Relaxed surfaces of Co6TiAl (Fm-3m)

Miller indices refer to the conventional cell with roughly a = 7.2 Å. A slab's termination, or an adsorbate's site, needn't be the most stable one. Unless it was free, the lattice is the bulk crystal's, which may come from another functional.

A (111) slab (3 Al, 18 Co and 3 Ti atoms, net moment 23.3 μB), relaxed in r2SCAN with the first 8 atoms held:
24
Lattice="5.0691 0 0 -2.5345 4.3899 0 0 0 25.0472" pbc="T T F"
Co 0 1.463 11.489
Al 2.535 1.463 11.489
Co -1.267 3.658 11.489
Co 1.267 3.658 11.489
Co 1.267 0.732 13.558
Co 3.802 0.732 13.558
Ti 0 2.927 13.558
Co 2.535 2.927 13.558
Al 0 2.927 7.246
Co 1.313 0.758 7.415
Co 3.756 0.758 7.415
Co 2.535 2.874 7.415
Ti 0 0 9.333
Co -1.249 2.205 9.426
Co 1.249 2.205 9.426
Co 0 4.369 9.426
Al 0 0 15.585
Co 2.535 0.041 15.664
Co 1.303 2.174 15.664
Co 3.766 2.174 15.664
Co 0 1.489 17.639
Co -1.245 3.646 17.639
Co 1.245 3.646 17.639
Ti 2.535 1.463 17.948

A (110) slab (5 Al, 30 Co and 5 Ti atoms, net moment 37.9 μB), relaxed in r2SCAN:
40
Lattice="5.0691 0 0 0 7.1687 0 0 0 27.3727" pbc="T T F"
Co 1.247 1.809 7.618
Co 3.822 1.809 7.618
Ti 2.535 3.808 8.491
Al 2.535 7.016 8.59
Co 0 7.162 8.647
Co 0 3.568 8.681
Co 1.339 1.81 9.896
Co 3.73 1.81 9.896
Co 1.253 5.354 9.854
Co 3.816 5.354 9.854
Co 2.535 3.619 11.097
Ti 0 7.154 11.118
Al 0 3.582 11.165
Co 2.535 7.114 11.152
Co 1.269 1.786 12.419
Co 3.8 1.786 12.419
Co 1.26 5.37 12.419
Co 3.809 5.37 12.419
Co 0 0.001 13.686
Co 0 3.575 13.686
Ti 2.535 3.596 13.686
Al 2.535 7.148 13.686
Co 1.269 1.786 14.954
Co 3.8 1.786 14.954
Co 1.26 5.37 14.954
Co 3.809 5.37 14.954
Al 0 3.582 16.208
Co 2.535 7.114 16.22
Co 2.535 3.619 16.276
Ti 0 7.154 16.255
Co 1.339 1.81 17.476
Co 3.73 1.81 17.476
Co 1.253 5.354 17.519
Co 3.816 5.354 17.519
Co 0 3.568 18.692
Co 0 7.162 18.726
Al 2.535 7.016 18.783
Ti 2.535 3.808 18.882
Co 1.247 1.809 19.755
Co 3.822 1.809 19.755

A (331) slab (7 Al, 42 Co and 7 Ti atoms, net moment 54.1 μB), relaxed in r2SCAN with the first 24 atoms held:
56
Lattice="5.0691 0 0 2.5345 11.0478 0 0 0 25.39" pbc="T T F"
Ti 2.535 4.07 10.639
Co 5.069 4.07 10.639
Co 3.802 9.594 10.639
Co 6.336 9.594 10.639
Al 2.535 0.581 11.462
Co 5.069 0.581 11.462
Co 3.802 6.105 11.462
Co 6.336 6.105 11.462
Co 1.267 2.617 12.284
Co 3.802 2.617 12.284
Co 2.535 8.14 12.284
Ti 5.069 8.14 12.284
Co 2.535 4.652 13.106
Al 5.069 4.652 13.106
Co 3.802 10.176 13.106
Co 6.336 10.176 13.106
Co 2.535 1.163 13.928
Ti 5.069 1.163 13.928
Co 3.802 6.687 13.928
Co 6.336 6.687 13.928
Co 1.267 3.198 14.751
Co 3.802 3.198 14.751
Al 2.535 8.722 14.751
Co 5.069 8.722 14.751
Ti 5.068 6.839 7.295
Co 1.319 1.502 7.532
Co 3.748 1.501 7.532
Co 2.534 7.09 7.614
Al 5.069 3.603 8.076
Co 2.534 3.495 8.233
Co 3.874 8.952 8.171
Co 6.264 8.952 8.172
Ti 2.534 10.956 8.866
Co 5.069 10.99 8.93
Co 3.81 5.52 8.957
Co 6.327 5.52 8.957
Co 1.227 2.023 9.825
Co 3.842 2.024 9.826
Co 5.069 7.506 9.761
Al 2.535 7.56 9.901
Co 5.06 5.241 15.531
Ti 2.529 5.212 15.606
Co 3.846 10.724 15.579
Co 6.288 10.738 15.587
Al 2.518 1.816 16.421
Co 3.808 7.269 16.39
Co 6.324 7.278 16.393
Co 5.046 1.789 16.463
Co 1.192 3.803 17.146
Co 3.838 3.81 17.16
Co 2.523 9.243 17.175
Ti 5.057 9.108 17.36
Co 1.203 0.187 17.782
Co 3.835 0.168 17.816
Co 2.485 5.813 17.888
Al 5.056 5.844 17.965

A (100) slab (3 Al, 18 Co and 3 Ti atoms, net moment 24.4 μB), relaxed in r2SCAN with the first 8 atoms held:
24
Lattice="5.0691 0 0 0 5.0691 0 0 0 23.6609" pbc="T T F"
Co 1.267 1.267 10.934
Co 3.802 1.267 10.934
Co 1.267 3.802 10.934
Co 3.802 3.802 10.934
Al 0 0 12.727
Co 2.535 0 12.727
Co 0 2.535 12.727
Ti 2.535 2.535 12.727
Co 1.274 1.274 7.364
Co 3.795 1.274 7.364
Co 1.274 3.795 7.364
Co 3.795 3.795 7.364
Ti 0 0 9.132
Co 2.535 0 9.115
Co 0 2.535 9.115
Al 2.535 2.535 9.154
Co 1.259 1.259 14.544
Co 3.81 1.259 14.544
Co 1.259 3.81 14.544
Co 3.81 3.81 14.544
Co 2.535 0 16.176
Co 0 2.535 16.176
Ti 0 0 16.424
Al 2.535 2.535 16.414
